Relaxed structures from a DFT study of these cases:
- Re (P63/mmc)
- pseudomorphic Re on Nb(100)

They can include metastable forms and reference structures, such as a clean host or a free molecule. Learned potentials proposed many of the starting structures, and made any amorphous part.

Whole layers (Nb10Re), relaxed in r2SCAN+rVV10 with the first 2 atoms held:
11
Lattice="3.2937 0 0 0 3.2937 0 0 0 36.8" pbc="T T F"
Nb 0 0 2
Nb 1.647 1.647 3.647
Nb 3.293 3.293 5.244
Nb 1.644 1.644 6.953
Nb 3.289 3.289 8.577
Nb 1.642 1.642 10.213
Nb 3.29 3.29 11.901
Nb 1.646 1.646 13.502
Nb 0.002 0.002 15.11
Nb 1.649 1.649 16.875
Re 0.002 0.002 18.098

Whole layers (Nb10Re), relaxed in PBEsol with the first 2 atoms held:
11
Lattice="3.2714 0 0 0 3.2714 0 0 0 36.5509" pbc="T T F"
Nb 0 0 1.986
Nb 1.636 1.636 3.622
Nb 3.269 3.269 5.207
Nb 1.631 1.631 6.904
Nb 3.264 3.264 8.516
Nb 1.626 1.626 10.143
Nb 3.257 3.257 11.815
Nb 1.619 1.619 13.407
Nb 3.252 3.252 15.015
Nb 1.615 1.615 16.757
Re 3.251 3.251 17.989

Whole layers (Nb10Re), relaxed in rev-vdW-DF2 with the first 2 atoms held:
11
Lattice="3.2925 0 0 0 3.2925 0 0 0 36.7867" pbc="T T F"
Nb 0 0 1.999
Nb 1.646 1.646 3.646
Nb 3.291 3.291 5.243
Nb 1.64 1.64 6.949
Nb 3.285 3.285 8.573
Nb 1.636 1.636 10.21
Nb 3.281 3.281 11.892
Nb 1.634 1.634 13.496
Nb 3.281 3.281 15.11
Nb 1.634 1.634 16.865
Re 3.281 3.281 18.107

Whole layers (Nb10Re), relaxed in RPBE with the first 2 atoms held:
11
Lattice="3.3291 0 0 0 3.3291 0 0 0 37.1956" pbc="T T F"
Nb 0 0 2.022
Nb 1.665 1.665 3.686
Nb 0 0 5.299
Nb 1.665 1.665 7.024
Nb 0.001 0.001 8.665
Nb 1.666 1.666 10.32
Nb 0.001 0.001 12.023
Nb 1.666 1.666 13.644
Nb 0.002 0.002 15.267
Nb 1.666 1.666 17.047
Re 0.002 0.002 18.282

Whole layers (Nb10Re2), relaxed in r2SCAN+rVV10 with the first 2 atoms held:
12
Lattice="3.2937 0 0 0 3.2937 0 0 0 36.8" pbc="T T F"
Nb 0 0 2
Nb 1.647 1.647 3.647
Nb 3.293 3.293 5.247
Nb 1.642 1.642 6.948
Nb 3.281 3.281 8.577
Nb 1.629 1.629 10.222
Nb 3.272 3.272 11.873
Nb 1.623 1.623 13.516
Nb 3.269 3.269 15.146
Nb 1.623 1.623 16.749
Re 3.269 3.269 18.406
Re 1.623 1.623 19.528

Whole layers (Nb10Re2), relaxed in PBEsol with the first 2 atoms held:
12
Lattice="3.2714 0 0 0 3.2714 0 0 0 36.5509" pbc="T T F"
Nb 0 0 1.986
Nb 1.636 1.636 3.622
Nb 3.271 3.271 5.211
Nb 1.633 1.633 6.9
Nb 3.265 3.265 8.515
Nb 1.626 1.626 10.15
Nb 3.259 3.259 11.79
Nb 1.621 1.621 13.423
Nb 3.256 3.256 15.048
Nb 1.621 1.621 16.64
Re 3.256 3.256 18.296
Re 1.621 1.621 19.439

Whole layers (Nb10Re2), relaxed in rev-vdW-DF2 with the first 2 atoms held:
12
Lattice="3.2925 0 0 0 3.2925 0 0 0 36.7867" pbc="T T F"
Nb 0 0 1.999
Nb 1.646 1.646 3.646
Nb 0.001 0.001 5.248
Nb 1.65 1.65 6.947
Nb 0.007 0.007 8.573
Nb 1.656 1.656 10.22
Nb 0.011 0.011 11.869
Nb 1.659 1.659 13.514
Nb 0.012 0.012 15.15
Nb 1.658 1.658 16.75
Re 0.011 0.011 18.417
Re 1.657 1.657 19.563

Whole layers (Nb10Re2), relaxed in RPBE with the first 2 atoms held:
12
Lattice="3.3291 0 0 0 3.3291 0 0 0 37.1956" pbc="T T F"
Nb 0 0 2.022
Nb 1.665 1.665 3.686
Nb 0 0 5.304
Nb 1.665 1.665 7.021
Nb 0.001 0.001 8.666
Nb 1.666 1.666 10.329
Nb 0.002 0.002 11.997
Nb 1.666 1.666 13.659
Nb 0.001 0.001 15.308
Nb 1.665 1.665 16.925
Re 0.001 0.001 18.601
Re 1.665 1.665 19.733

Whole layers (Nb10Re3), relaxed in r2SCAN+rVV10 with the first 2 atoms held:
13
Lattice="3.2937 0 0 0 3.2937 0 0 0 36.8" pbc="T T F"
Nb 0 0 2
Nb 1.647 1.647 3.647
Nb 3.293 3.293 5.242
Nb 1.642 1.642 6.95
Nb 3.284 3.284 8.574
Nb 1.633 1.633 10.213
Nb 3.277 3.277 11.88
Nb 1.628 1.628 13.513
Nb 3.274 3.274 15.137
Nb 1.626 1.626 16.853
Re 3.273 3.273 18.332
Re 1.626 1.626 19.931
Re 3.273 3.273 20.995

Whole layers (Nb10Re3), relaxed in PBEsol with the first 2 atoms held:
13
Lattice="3.2714 0 0 0 3.2714 0 0 0 36.5509" pbc="T T F"
Nb 0 0 1.986
Nb 1.636 1.636 3.622
Nb 3.27 3.27 5.207
Nb 1.631 1.631 6.902
Nb 3.262 3.262 8.515
Nb 1.622 1.622 10.147
Nb 3.253 3.253 11.801
Nb 1.613 1.613 13.427
Nb 3.246 3.246 15.045
Nb 1.609 1.609 16.745
Re 3.244 3.244 18.224
Re 1.608 1.608 19.82
Re 3.244 3.244 20.9

Whole layers (Nb10Re3), relaxed in rev-vdW-DF2 with the first 2 atoms held:
13
Lattice="3.2925 0 0 0 3.2925 0 0 0 36.7867" pbc="T T F"
Nb 0 0 1.999
Nb 1.646 1.646 3.646
Nb 3.29 3.29 5.244
Nb 1.634 1.634 6.948
Nb 3.268 3.268 8.573
Nb 1.611 1.611 10.215
Nb 3.249 3.249 11.879
Nb 1.597 1.597 13.516
Nb 3.24 3.24 15.143
Nb 1.594 1.594 16.856
Re 3.241 3.241 18.338
Re 1.595 1.595 19.949
Re 3.241 3.241 21.032

Whole layers (Nb10Re3), relaxed in RPBE with the first 2 atoms held:
13
Lattice="3.3291 0 0 0 3.3291 0 0 0 37.1956" pbc="T T F"
Nb 0 0 2.022
Nb 1.665 1.665 3.686
Nb 0 0 5.299
Nb 1.665 1.665 7.021
Nb 0.001 0.001 8.662
Nb 1.665 1.665 10.32
Nb 0.001 0.001 12.003
Nb 1.665 1.665 13.655
Nb 3.329 3.329 15.295
Nb 1.664 1.664 17.028
Re 3.328 3.328 18.517
Re 1.663 1.663 20.135
Re 3.327 3.327 21.208

Whole layers (Nb10Re), relaxed in r2SCAN+rVV10 with the first 2 atoms held:
11
Lattice="3.2937 0 0 0 3.2937 0 0 0 36.8" pbc="T T F"
Nb 0 0 2
Nb 1.647 1.647 3.647
Nb 0 0 5.244
Nb 1.646 1.646 6.953
Nb 3.292 3.292 8.57
Nb 1.644 1.644 10.21
Nb 3.289 3.289 11.89
Nb 1.642 1.642 13.476
Nb 3.289 3.289 15.136
Re 1.642 1.642 16.761
Nb 3.289 3.289 18.128

Whole layers (Nb10Re), relaxed in PBEsol with the first 2 atoms held:
11
Lattice="3.2714 0 0 0 3.2714 0 0 0 36.5509" pbc="T T F"
Nb 0 0 1.986
Nb 1.636 1.636 3.622
Nb 0 0 5.208
Nb 1.635 1.635 6.906
Nb 3.27 3.27 8.511
Nb 1.634 1.634 10.144
Nb 3.269 3.269 11.811
Nb 1.633 1.633 13.39
Nb 3.269 3.269 15.045
Re 1.633 1.633 16.656
Nb 3.269 3.269 18.031

Whole layers (Nb10Re), relaxed in rev-vdW-DF2 with the first 2 atoms held:
11
Lattice="3.2925 0 0 0 3.2925 0 0 0 36.7867" pbc="T T F"
Nb 0 0 1.999
Nb 1.646 1.646 3.646
Nb 0 0 5.244
Nb 1.647 1.647 6.951
Nb 0.001 0.001 8.568
Nb 1.647 1.647 10.211
Nb 0.001 0.001 11.888
Nb 1.648 1.648 13.478
Nb 0.002 0.002 15.14
Re 1.648 1.648 16.765
Nb 0.002 0.002 18.145

Whole layers (Nb10Re), relaxed in RPBE with the first 2 atoms held:
11
Lattice="3.3291 0 0 0 3.3291 0 0 0 37.1956" pbc="T T F"
Nb 0 0 2.022
Nb 1.665 1.665 3.686
Nb 0 0 5.299
Nb 1.664 1.664 7.025
Nb 3.328 3.328 8.659
Nb 1.663 1.663 10.318
Nb 3.327 3.327 12.015
Nb 1.662 1.662 13.619
Nb 3.326 3.326 15.295
Re 1.662 1.662 16.935
Nb 3.326 3.326 18.311
